Relaxed surfaces of V5Mn4Os (P4/mmm)

Miller indices refer to the conventional cell with roughly a = 2.9 Å, c = 14.3 Å. A slab's termination, or an adsorbate's site, needn't be the most stable one. Unless it was free, the lattice is the bulk crystal's, which may come from another functional.

A (221) slab (44 Mn, 11 Os and 55 V atoms), relaxed in PBEsol with the first 42 atoms held:
110
Lattice="4.0525 0 0 2.0263 28.8713 0 0 0 25.5776" pbc="T T F"
V 2.026 19.817 10.706
Os 4.053 21.405 10.817
V 2.026 22.992 10.929
Mn 4.053 24.353 11.025
V 2.026 25.783 11.125
Mn 4.053 27.176 11.223
V 2.026 28.587 11.323
Mn 2.026 1.127 11.422
V 4.053 2.52 11.52
Mn 2.026 3.95 11.62
V 4.053 5.311 11.716
Os 2.026 6.898 11.828
V 4.053 8.485 11.94
Mn 2.026 9.846 12.035
V 4.053 11.276 12.136
Mn 2.026 12.669 12.234
V 4.053 14.08 12.333
Mn 2.026 15.491 12.432
V 4.053 16.885 12.53
Mn 2.026 18.314 12.631
V 4.053 19.675 12.727
Os 2.026 21.262 12.838
V 4.053 22.85 12.95
Mn 2.026 24.211 13.046
V 4.053 25.64 13.146
Mn 2.026 27.034 13.244
V 4.053 28.445 13.344
Mn 4.053 0.984 13.443
V 2.026 2.378 13.541
Mn 4.053 3.807 13.642
V 2.026 5.168 13.737
Os 4.053 6.756 13.849
V 2.026 8.343 13.961
Mn 4.053 9.704 14.057
V 2.026 11.134 14.157
Mn 4.053 12.527 14.255
V 2.026 13.938 14.354
Mn 4.053 15.349 14.454
V 2.026 16.742 14.552
Mn 4.053 18.172 14.652
V 2.026 19.533 14.748
Os 4.053 21.12 14.86
V 4.053 0.074 7.507
V 4.053 2.892 7.528
Mn 2.026 1.44 7.615
V 4.053 5.7 7.551
Mn 2.026 4.275 7.738
Os 2.026 7.19 7.813
V 4.053 8.726 7.77
V 4.053 11.526 8.13
Mn 2.026 10.078 8.153
Mn 2.026 12.929 8.382
V 4.053 14.362 8.358
V 4.053 17.206 8.535
Mn 2.026 15.777 8.584
V 4.053 20.039 8.608
Mn 2.026 18.636 8.779
V 4.053 23.089 8.823
Os 2.026 21.559 8.876
V 4.053 25.912 9.106
Mn 2.026 24.478 9.192
Mn 2.026 27.356 9.291
V 4.053 28.692 9.288
Mn 4.053 1.276 9.415
V 2.026 2.665 9.501
Mn 4.053 4.116 9.597
V 2.026 5.474 9.635
Os 4.053 7.049 9.776
V 2.026 8.627 9.86
Mn 4.053 9.982 10.015
V 2.026 11.417 10.109
Mn 4.053 12.807 10.232
V 2.026 14.226 10.313
Mn 4.053 15.643 10.432
V 2.026 17.035 10.504
Mn 4.053 18.472 10.623
V 2.026 22.686 15.026
Mn 4.053 24.046 15.065
V 2.026 25.481 15.172
Mn 4.053 26.877 15.245
Mn 2.026 0.843 15.444
V 2.026 28.293 15.362
V 4.053 2.231 15.567
Mn 2.026 3.669 15.661
V 4.053 5.021 15.821
Os 2.026 6.594 15.901
V 4.053 8.16 16.044
Mn 2.026 9.525 16.09
V 4.053 10.982 16.189
Mn 2.026 12.378 16.255
V 4.053 13.783 16.325
Mn 2.026 15.202 16.315
V 4.053 16.627 16.531
Mn 2.026 18.074 16.49
Os 2.026 20.963 16.818
V 4.053 19.437 16.857
Mn 2.026 23.888 16.916
V 4.053 22.479 17.093
V 4.053 25.318 17.145
Mn 2.026 26.741 17.095
Mn 4.053 0.712 17.296
V 4.053 28.158 17.317
V 2.026 2.12 17.548
Mn 4.053 3.555 17.52
V 2.026 4.924 17.91
Os 4.053 6.44 17.863
Mn 4.053 9.328 17.936
Mn 4.053 12.072 18.028
V 2.026 7.957 18.132
V 2.026 10.741 18.069

A (118) slab (32 Mn, 8 Os and 40 V atoms), relaxed in PBEsol:
80
Lattice="4.0525 0 0 0 21.6824 0 0 0 25.1592" pbc="T T F"
V 0 1.722 7.536
V 2.026 10.403 7.737
Mn 2.026 12.816 7.702
Mn 0 21.071 7.898
V 2.026 5.164 7.998
Os 2.026 7.845 7.988
V 0 18.56 8.075
Mn 0 16.226 8.395
Mn 2.026 2.697 8.482
V 0 13.731 8.585
V 2.026 0.251 8.67
Mn 0 11.262 8.722
V 0 8.9 8.872
Os 0 6.217 9.016
Mn 2.026 19.482 9.033
V 2.026 17.088 9.249
V 0 3.727 9.256
Mn 2.026 14.719 9.561
Mn 0 1.281 9.762
V 2.026 12.262 9.767
Mn 2.026 9.832 10.009
V 0 20.526 10.036
V 2.026 7.393 10.271
Mn 0 18.101 10.346
Os 2.026 4.788 10.459
V 0 15.659 10.584
V 2.026 2.212 10.726
Mn 0 13.181 10.844
V 0 10.73 11.086
Mn 2.026 21.466 11.125
Mn 0 8.27 11.32
V 2.026 19.006 11.395
V 0 5.882 11.609
Mn 2.026 16.591 11.686
Os 0 3.283 11.862
V 2.026 14.126 11.92
V 0 0.695 12.15
Mn 2.026 11.655 12.178
V 2.026 9.22 12.423
Mn 0 19.949 12.492
Mn 2.026 6.752 12.668
V 0 17.481 12.737
V 2.026 4.324 13.009
Mn 0 15.046 12.981
V 0 12.576 13.24
Os 2.026 1.736 13.297
Mn 0 10.11 13.473
V 2.026 20.82 13.55
V 0 7.696 13.764
Mn 2.026 18.432 13.84
Mn 0 5.235 14.034
V 2.026 15.972 14.073
Mn 2.026 13.521 14.315
V 0 2.807 14.433
V 2.026 11.042 14.575
Os 0 0.231 14.7
Mn 2.026 8.601 14.814
V 0 19.309 14.888
V 2.026 6.176 15.124
Mn 0 16.869 15.15
Mn 2.026 3.738 15.398
V 0 14.44 15.393
Mn 0 11.982 15.599
V 2.026 1.292 15.903
V 0 9.613 15.91
Mn 0 7.22 16.126
Os 2.026 20.484 16.144
V 2.026 17.801 16.287
Mn 2.026 15.44 16.438
V 0 4.768 16.489
V 2.026 12.971 16.574
Mn 0 2.322 16.677
Mn 2.026 10.475 16.764
V 2.026 8.142 17.084
Os 0 18.857 17.171
V 0 21.538 17.161
Mn 2.026 5.63 17.261
V 0 16.299 17.422
Mn 0 13.885 17.457
V 2.026 3.297 17.624

A (212) slab (36 Mn, 9 Os and 45 V atoms), relaxed in PBEsol with the first 33 atoms held:
90
Lattice="6.4076 0 0 1.2815 14.6264 0 0 0 26.141" pbc="T T F"
Mn 5.767 5.638 11.065
V 3.845 1.347 11.178
Mn 3.204 11.683 11.291
V 1.282 7.094 11.457
Mn 5.767 2.852 11.561
V 5.126 13.206 11.671
Os 3.204 8.773 11.809
V 1.282 4.34 11.947
Mn 5.767 0.067 12.057
V 5.126 10.452 12.161
Mn 3.204 5.863 12.327
V 1.282 1.572 12.44
Mn 7.048 11.907 12.553
V 5.126 7.318 12.719
Mn 3.204 3.077 12.823
V 2.563 13.431 12.932
Os 7.048 8.997 13.071
V 5.126 4.564 13.209
Mn 3.204 0.292 13.318
V 2.563 10.676 13.423
Mn 0.641 6.088 13.588
V 5.126 1.797 13.701
Mn 4.485 12.132 13.814
V 2.563 7.543 13.98
Mn 0.641 3.301 14.084
V 6.408 13.655 14.194
Os 4.485 9.222 14.332
V 2.563 4.789 14.47
Mn 0.641 0.516 14.58
V 6.408 10.901 14.684
Mn 4.485 6.312 14.85
V 2.563 2.021 14.963
Mn 1.922 12.356 15.076
Mn 0.736 4.941 7.544
V 5.119 0.701 7.634
V 2.488 6.332 7.701
Mn 0.617 2.124 8.047
Os 4.494 8.022 8.129
V 6.494 12.497 8.053
V 2.565 3.606 8.195
V 6.423 9.632 8.364
Mn 1.791 14.001 8.438
Mn 4.329 5.15 8.64
V 2.47 0.856 8.675
V 6.4 6.66 8.784
Mn 1.822 11.201 8.902
Mn 4.441 2.333 9.077
V 3.763 12.731 9.143
Os 1.888 8.273 9.236
V 6.388 3.907 9.412
V 3.838 9.998 9.508
Mn 5.738 14.224 9.528
Mn 1.92 5.412 9.833
V 6.409 1.13 9.966
Mn 5.728 11.427 9.998
V 3.871 6.863 10.133
Mn 1.93 2.634 10.33
Os 5.763 8.56 10.542
V 1.275 12.972 10.456
V 3.839 4.119 10.686
Mn 3.217 14.457 10.801
V 1.293 10.21 10.868
Mn 4.486 3.523 15.315
V 6.394 7.782 15.279
V 3.848 13.89 15.466
Os 1.925 9.429 15.602
V 6.409 5.012 15.702
Mn 4.491 0.734 15.783
V 3.816 11.133 16.01
Mn 1.955 6.565 16.149
V 6.431 2.249 16.237
Mn 5.778 12.585 16.313
Mn 1.973 3.837 16.566
V 3.858 7.999 16.638
V 1.305 14.102 16.741
Os 5.799 9.718 16.907
Mn 2.032 0.988 16.975
V 3.947 5.268 16.979
Mn 5.875 6.806 17.23
V 1.287 11.336 17.358
V 3.867 2.506 17.451
Mn 3.368 12.799 17.521
Mn 5.801 4.007 17.615
V 1.259 8.365 17.78
V 5.148 14.372 17.926
V 1.33 5.484 18.021
Os 3.194 9.965 18.016
Mn 5.608 1.235 18.095
V 5.198 11.634 18.439
Mn 7.026 13.024 18.586

A (001) slab (4 Mn, 1 Os and 5 V atoms), relaxed in PBEsol with the first 4 atoms held:
10
Lattice="2.8656 0 0 0 2.8656 0 0 0 27.5957" pbc="T T F"
V 0 0 11.524
Mn 1.433 1.433 12.939
V 0 0 14.336
Mn 1.433 1.433 15.769
Mn 1.433 1.433 7.502
V 0 0 8.67
Mn 1.433 1.433 10.177
V 0 0 17.12
Os 1.433 1.433 18.754
V 0 0 20.229

A (101) slab (16 Mn, 4 Os and 20 V atoms), relaxed in PBEsol with the first 16 atoms held:
40
Lattice="2.8656 0 0 0 14.6824 0 0 0 26.3196" pbc="T T F"
Os 1.433 6.223 11.185
V 0 13.564 11.185
V 0 1.639 11.734
Mn 1.433 9.121 11.762
V 0 4.382 12.28
Mn 1.433 11.897 12.314
V 0 7.504 12.901
Mn 1.433 14.671 12.866
Mn 1.433 2.765 13.419
V 0 10.247 13.447
Os 1.433 5.663 13.996
V 0 13.005 13.996
V 0 1.079 14.544
Mn 1.433 8.562 14.572
V 0 3.823 15.09
Mn 1.433 11.338 15.125
V 0 8.699 7.353
V 0 11.335 7.909
Os 1.433 6.949 8.409
V 0 14.07 8.506
Mn 1.433 9.752 8.944
V 0 2.246 9.055
V 0 5.019 9.367
Mn 1.433 12.481 9.497
Mn 1.433 0.565 10.02
V 0 8.062 10.082
Mn 1.433 3.345 10.561
V 0 10.809 10.677
Mn 1.433 14.114 15.597
V 0 6.906 15.837
Mn 1.433 2.202 16.168
V 0 9.665 16.313
Os 1.433 5.008 16.792
V 0 12.426 16.833
Mn 1.433 7.909 17.207
V 0 0.497 17.342
Mn 1.433 10.762 17.727
V 0 3.231 17.964
Mn 1.433 13.609 18.245
Mn 1.433 1.736 18.773

A (102) slab (16 Mn, 4 Os and 20 V atoms), relaxed in PBEsol with the first 15 atoms held:
40
Lattice="2.8656 0 0 0 15.4986 0 0 0 25.6864" pbc="T T F"
Mn 1.433 10.476 10.989
V 0 14.932 11.22
Os 1.433 4.041 11.512
V 0 8.648 11.804
Mn 1.433 13.104 12.035
V 0 2.032 12.255
Mn 1.433 6.787 12.605
V 0 11.26 12.843
Mn 1.433 0.235 13.081
V 0 4.989 13.432
Mn 1.433 9.416 13.651
V 0 13.872 13.883
Os 1.433 2.981 14.174
V 0 7.588 14.466
Mn 1.433 12.044 14.697
Mn 1.433 8.88 7.548
V 0 13.167 7.634
V 0 7.157 8.014
Mn 1.433 11.65 8.363
V 0 0.459 8.699
Os 1.433 5.215 8.897
V 0 9.711 9.127
Mn 1.433 14.188 9.361
V 0 3.159 9.509
Mn 1.433 7.86 9.968
V 0 12.315 10.229
Mn 1.433 1.32 10.38
V 0 6.049 10.712
V 0 0.967 14.979
Mn 1.433 5.683 15.283
V 0 10.193 15.549
Mn 1.433 14.668 15.713
V 0 3.874 16.176
Mn 1.433 8.225 16.305
V 0 12.781 16.57
Os 1.433 1.843 16.78
V 0 6.663 17.01
Mn 1.433 10.938 17.133
V 0 15.374 17.666
Mn 1.433 13.721 18.167

A (201) slab (32 Mn, 8 Os and 40 V atoms), relaxed in PBEsol with the first 30 atoms held:
80
Lattice="2.8656 0 0 0 28.9423 0 0 0 25.8083" pbc="T T F"
Mn 1.433 0.982 10.827
V 0 16.843 10.965
Mn 1.433 3.798 11.107
V 0 19.627 11.242
Os 1.433 6.739 11.4
V 0 22.794 11.557
Mn 1.433 9.68 11.692
V 0 25.577 11.834
Mn 1.433 12.496 11.972
V 0 28.375 12.113
Mn 1.433 15.311 12.253
V 0 2.23 12.391
Mn 1.433 18.127 12.533
V 0 5.014 12.668
Os 1.433 21.068 12.825
V 0 8.181 12.983
Mn 1.433 24.009 13.118
V 0 10.964 13.26
Mn 1.433 26.826 13.398
V 0 13.762 13.538
Mn 1.433 0.698 13.678
V 0 16.559 13.817
Mn 1.433 3.514 13.959
V 0 19.343 14.094
Os 1.433 6.455 14.251
V 0 22.51 14.409
Mn 1.433 9.396 14.544
V 0 25.294 14.686
Mn 1.433 12.212 14.824
V 0 28.091 14.964
V 0 8.842 7.332
V 0 11.49 7.653
Mn 1.433 24.488 7.666
V 0 14.3 8.017
Mn 1.433 27.326 7.952
Mn 1.433 1.276 8.186
V 0 17.197 8.214
Mn 1.433 4.195 8.421
V 0 19.822 8.425
Os 1.433 7.166 8.482
V 0 23.062 8.604
Mn 1.433 10.013 8.829
V 0 25.86 8.992
Mn 1.433 12.793 9.133
V 0 28.666 9.236
Mn 1.433 15.585 9.39
V 0 2.535 9.48
V 0 5.33 9.676
Mn 1.433 18.393 9.659
Os 1.433 21.304 9.901
V 0 8.411 10.094
Mn 1.433 24.232 10.3
V 0 11.232 10.449
Mn 1.433 27.092 10.626
V 0 14.04 10.745
Mn 1.433 15.034 15.023
V 0 1.962 15.201
Mn 1.433 17.868 15.314
V 0 4.785 15.556
Os 1.433 20.832 15.689
V 0 7.863 15.971
Mn 1.433 23.756 16.001
V 0 10.653 16.168
Mn 1.433 26.559 16.281
V 0 13.459 16.418
Mn 1.433 0.417 16.536
V 0 16.257 16.665
Mn 1.433 3.19 16.818
V 0 19.023 17.033
Os 1.433 6.03 17.171
Mn 1.433 8.993 17.229
V 0 22.218 17.352
V 0 25.022 17.403
Mn 1.433 11.917 17.467
Mn 1.433 14.826 17.71
V 0 27.904 17.688
V 0 1.718 18.019
Mn 1.433 17.626 18.025
V 0 4.358 18.318
Os 1.433 20.572 18.394

A (109) slab (32 Mn, 8 Os and 40 V atoms), relaxed in PBEsol:
80
Lattice="2.8656 0 0 0 29.5378 0 0 0 25.7512" pbc="T T F"
V 0 4.648 7.319
Mn 1.433 12.684 7.843
V 0 20.938 7.798
Mn 1.433 6.267 7.938
Os 1.433 29.51 7.998
V 0 14.424 8.139
Mn 1.433 22.713 8.316
V 0 8.247 8.394
V 0 1.898 8.45
V 0 24.722 8.524
Mn 1.433 16.331 8.812
Mn 1.433 10.003 9.027
Mn 1.433 3.806 9.087
V 0 18.237 9.054
Os 1.433 26.754 9.268
V 0 11.986 9.5
Mn 1.433 20.25 9.569
V 0 5.733 9.787
V 0 28.839 9.816
Mn 1.433 13.915 10.142
V 0 22.26 10.103
Mn 1.433 7.631 10.346
Mn 1.433 1.279 10.4
V 0 15.834 10.574
Os 1.433 24.307 10.643
V 0 9.536 10.895
V 0 3.177 10.995
Mn 1.433 17.823 11.063
V 0 26.371 11.264
Mn 1.433 11.444 11.493
V 0 19.732 11.484
Mn 1.433 5.108 11.636
Mn 1.433 28.279 11.785
V 0 13.352 12.016
Os 1.433 21.787 12.171
V 0 0.673 12.338
V 0 7.045 12.256
Mn 1.433 15.323 12.566
Mn 1.433 8.956 12.843
V 0 23.848 12.754
Mn 1.433 2.582 12.908
V 0 17.228 12.997
Mn 1.433 25.754 13.185
V 0 10.866 13.413
V 0 4.493 13.495
Os 1.433 19.289 13.58
V 0 27.725 13.735
Mn 1.433 12.798 13.966
Mn 1.433 6.43 14.115
Mn 1.433 0.095 14.258
V 0 21.344 14.267
V 0 14.705 14.487
Mn 1.433 23.253 14.688
V 0 8.362 14.756
V 0 2.002 14.856
Os 1.433 16.77 15.108
V 0 25.243 15.177
Mn 1.433 3.907 15.406
Mn 1.433 10.259 15.352
V 0 18.816 15.648
Mn 1.433 27.161 15.609
V 0 12.237 15.935
V 0 5.806 15.964
Mn 1.433 20.826 16.183
V 0 29.09 16.251
Os 1.433 14.322 16.483
Mn 1.433 1.535 16.724
Mn 1.433 7.732 16.665
V 0 22.839 16.697
Mn 1.433 24.745 16.939
V 0 16.354 17.227
V 0 9.641 17.301
V 0 3.291 17.357
Mn 1.433 18.364 17.435
V 0 26.653 17.612
Mn 1.433 5.271 17.814
Os 1.433 11.567 17.753
Mn 1.433 28.392 17.908
V 0 20.138 17.953
V 0 6.89 18.432

A (100) slab (16 Mn, 4 Os and 20 V atoms), relaxed in PBEsol with the first 20 atoms held:
40
Lattice="2.8656 0 0 0 14.4001 0 0 0 24.5894" pbc="T T F"
V 0 0 10.146
V 0 2.811 10.146
V 0 5.609 10.146
V 0 8.791 10.146
V 0 11.589 10.146
Mn 1.433 1.414 11.578
Mn 1.433 4.244 11.578
Os 1.433 7.2 11.578
Mn 1.433 10.156 11.578
Mn 1.433 12.986 11.578
V 0 0 13.011
V 0 2.811 13.011
V 0 5.609 13.011
V 0 8.791 13.011
V 0 11.589 13.011
Mn 1.433 1.414 14.444
Mn 1.433 4.244 14.444
Os 1.433 7.2 14.444
Mn 1.433 10.156 14.444
Mn 1.433 12.986 14.444
V 0 5.536 7.334
V 0 8.864 7.334
V 0 0 7.43
V 0 2.909 7.363
V 0 11.491 7.363
Os 1.433 7.2 8.612
Mn 1.433 1.408 8.684
Mn 1.433 4.24 8.696
Mn 1.433 10.16 8.696
Mn 1.433 12.992 8.684
V 0 0 15.93
V 0 2.813 15.926
V 0 11.587 15.926
V 0 5.622 15.999
V 0 8.778 15.999
Mn 1.433 1.45 17.112
Mn 1.433 4.286 17.142
Mn 1.433 10.114 17.142
Mn 1.433 12.95 17.112
Os 1.433 7.2 17.255

A (107) slab (28 Mn, 7 Os and 35 V atoms), relaxed in PBEsol:
70
Lattice="2.8656 0 0 0 24.6925 0 0 0 27.0148" pbc="T T F"
V 0 5.503 7.33
Mn 1.433 7.183 7.765
V 0 9.186 7.999
Os 1.433 0.945 8.486
Mn 1.433 11.059 8.487
V 0 13.012 8.638
V 0 2.91 8.744
Mn 1.433 14.945 9.102
Mn 1.433 4.875 9.187
V 0 16.887 9.165
V 0 20.898 9.545
Mn 1.433 18.893 9.587
V 0 6.858 9.666
Mn 1.433 8.797 9.998
Os 1.433 23.012 10.038
V 0 10.751 10.336
V 0 0.451 10.354
Mn 1.433 2.499 10.74
Mn 1.433 12.699 10.663
V 0 14.651 10.927
V 0 4.461 11.149
Mn 1.433 16.634 11.208
V 0 18.622 11.36
Mn 1.433 6.455 11.586
Os 1.433 20.735 11.697
V 0 8.443 11.979
V 0 22.844 12.059
Mn 1.433 10.403 12.329
Mn 1.433 0.122 12.374
V 0 2.092 12.708
V 0 12.367 12.653
Mn 1.433 14.355 12.958
Mn 1.433 4.076 13.091
V 0 16.313 13.177
V 0 6.07 13.507
Os 1.433 18.416 13.507
V 0 20.52 13.838
Mn 1.433 8.064 13.924
Mn 1.433 22.477 14.056
V 0 10.048 14.307
V 0 24.465 14.362
Mn 1.433 12.018 14.64
Mn 1.433 1.737 14.685
V 0 3.696 15.036
V 0 13.988 14.956
Os 1.433 16.098 15.318
Mn 1.433 5.685 15.429
V 0 18.21 15.655
Mn 1.433 20.198 15.806
V 0 7.679 15.866
V 0 22.182 16.088
Mn 1.433 9.641 16.275
Mn 1.433 24.134 16.352
V 0 1.388 16.679
V 0 11.689 16.661
Mn 1.433 3.343 17.016
Os 1.433 13.821 16.977
V 0 5.282 17.349
Mn 1.433 17.94 17.427
V 0 15.934 17.47
Mn 1.433 7.265 17.828
V 0 19.945 17.849
Mn 1.433 21.888 17.913
V 0 9.23 18.27
V 0 23.82 18.376
Mn 1.433 1.081 18.528
Os 1.433 11.195 18.529
V 0 2.954 19.016
Mn 1.433 4.957 19.25
V 0 6.637 19.684

A (116) slab (28 Mn, 7 Os and 35 V atoms), relaxed in PBEsol:
70
Lattice="4.0525 0 0 0 18.8459 0 0 0 25.1211" pbc="T T F"
V 0 9.474 7.478
Mn 0 18.618 7.662
Mn 2.026 3.12 7.807
V 2.026 12.764 7.853
Os 0 6.989 7.973
V 0 16.123 8.104
V 2.026 0.76 8.357
V 0 4.287 8.434
Mn 2.026 10.408 8.379
Mn 0 13.825 8.725
V 2.026 8.058 8.764
Mn 2.026 17.222 8.928
Mn 0 1.921 9.148
V 0 11.503 9.155
Os 2.026 5.522 9.33
V 2.026 14.93 9.454
Mn 0 9.129 9.764
V 0 18.356 9.778
V 2.026 3.003 9.93
Mn 2.026 12.546 10.116
V 0 6.744 10.335
Mn 0 16.008 10.426
Mn 2.026 0.617 10.714
V 2.026 10.165 10.706
Os 0 4.211 10.943
V 0 13.621 11.044
Mn 2.026 7.768 11.289
V 2.026 17.063 11.351
V 0 1.69 11.563
Mn 0 11.232 11.639
V 2.026 5.423 11.926
Mn 2.026 14.71 11.965
V 0 8.856 12.225
Mn 0 18.169 12.297
Os 2.026 2.887 12.561
V 2.026 12.31 12.561
Mn 0 6.451 12.824
V 0 15.765 12.896
V 2.026 0.352 13.195
Mn 2.026 9.91 13.156
Mn 0 13.388 13.482
V 0 4.085 13.558
V 2.026 7.557 13.77
Mn 2.026 16.853 13.832
V 0 11 14.077
Os 0 1.563 14.178
Mn 2.026 5.157 14.407
V 2.026 14.455 14.415
Mn 0 8.612 14.695
V 0 17.876 14.786
Mn 2.026 12.074 15.005
V 2.026 2.772 15.191
V 0 6.264 15.343
Mn 0 15.492 15.357
V 2.026 9.691 15.667
Os 2.026 0.253 15.792
Mn 0 3.854 15.973
V 0 13.117 15.966
Mn 2.026 7.398 16.193
Mn 0 10.795 16.396
V 2.026 16.562 16.357
V 0 1.488 16.687
Mn 2.026 14.212 16.742
V 2.026 5.014 16.764
V 0 8.498 17.017
Os 0 17.631 17.148
Mn 2.026 2.655 17.314
V 2.026 11.857 17.268
Mn 0 6.003 17.459
V 0 15.147 17.643
